Relaxed point defects in SnPb3Te4 (R-3m)

Each is one defect in a periodic cell, named by the atoms that it adds and removes. Nearby atoms may have rearranged, and its site needn't be the most stable one. Unless it was free, the lattice is the bulk crystal's, which may come from another functional.

One Te vacancy (Pb24Sn8Te31), relaxed in r2SCAN+rVV10:
63
Lattice="2.2815 -11.855 0 -11.4075 -3.9517 0 2.2815 -17.124 -14.9093" pbc="T T T"
Sn -4.582 -28.964 -14.884
Sn 0.007 -28.986 -14.853
Sn -2.273 -25.041 -14.86
Sn -0.092 -21.028 -14.889
Sn 2.281 -17.121 -14.861
Sn -4.575 -21.09 -14.848
Te -6.862 -30.272 -13.114
Te -4.582 -26.342 -13.097
Te 0.019 -26.319 -13.107
Te -6.861 -22.408 -13.094
Te -2.263 -22.397 -13.094
Te 0.024 -18.455 -13.088
Te -4.559 -18.437 -13.11
Pb 0.321 -23.529 -11.354
Pb 2.285 -20.229 -11.422
Pb -7.171 -27.477 -11.345
Pb -4.559 -23.71 -11.206
Pb -6.869 -19.772 -11.218
Pb -2.291 -19.756 -11.211
Pb -4.559 -15.796 -11.218
Pb 0.013 -15.819 -11.2
Te -6.884 -25.013 -9.356
Te 0.025 -21.083 -9.354
Te -6.881 -17.098 -9.391
Te 2.289 -17.138 -9.36
Te -4.526 -13.151 -9.373
Te -4.563 -21.068 -9.328
Te -2.277 -17.115 -9.325
Te -0.002 -13.153 -9.337
Pb -6.886 -22.366 -7.456
Pb -9.078 -18.501 -7.543
Pb -4.642 -18.396 -7.507
Pb 0.017 -18.45 -7.47
Pb -6.775 -14.484 -7.538
Pb -4.562 -10.562 -7.471
Pb -2.315 -14.475 -7.445
Pb 0.006 -10.542 -7.408
Te -6.86 -19.755 -5.558
Te -2.283 -19.751 -5.578
Te -9.118 -15.781 -5.557
Te -4.572 -15.793 -5.561
Te -0.004 -15.821 -5.563
Te -6.828 -11.851 -5.575
Te -2.276 -11.853 -5.541
Te 0.006 -7.889 -5.543
Pb -6.887 -17.102 -3.669
Pb -2.241 -17.147 -3.723
Pb -9.102 -13.182 -3.695
Pb -4.596 -13.158 -3.669
Pb 0.053 -13.2 -3.734
Pb -6.837 -9.248 -3.695
Pb -2.33 -9.193 -3.683
Pb -0.002 -5.264 -3.639
Te -6.828 -14.488 -1.754
Te -9.102 -10.526 -1.773
Te -4.549 -10.544 -1.752
Te -2.302 -6.584 -1.759
Te -0.01 -2.609 -1.763
Te -2.239 -14.51 -1.735
Te -0.001 -10.491 -1.745
Te -6.891 -6.607 -1.747
Sn 0.003 -8.024 -0.022
Sn -9.023 -7.867 -0.016
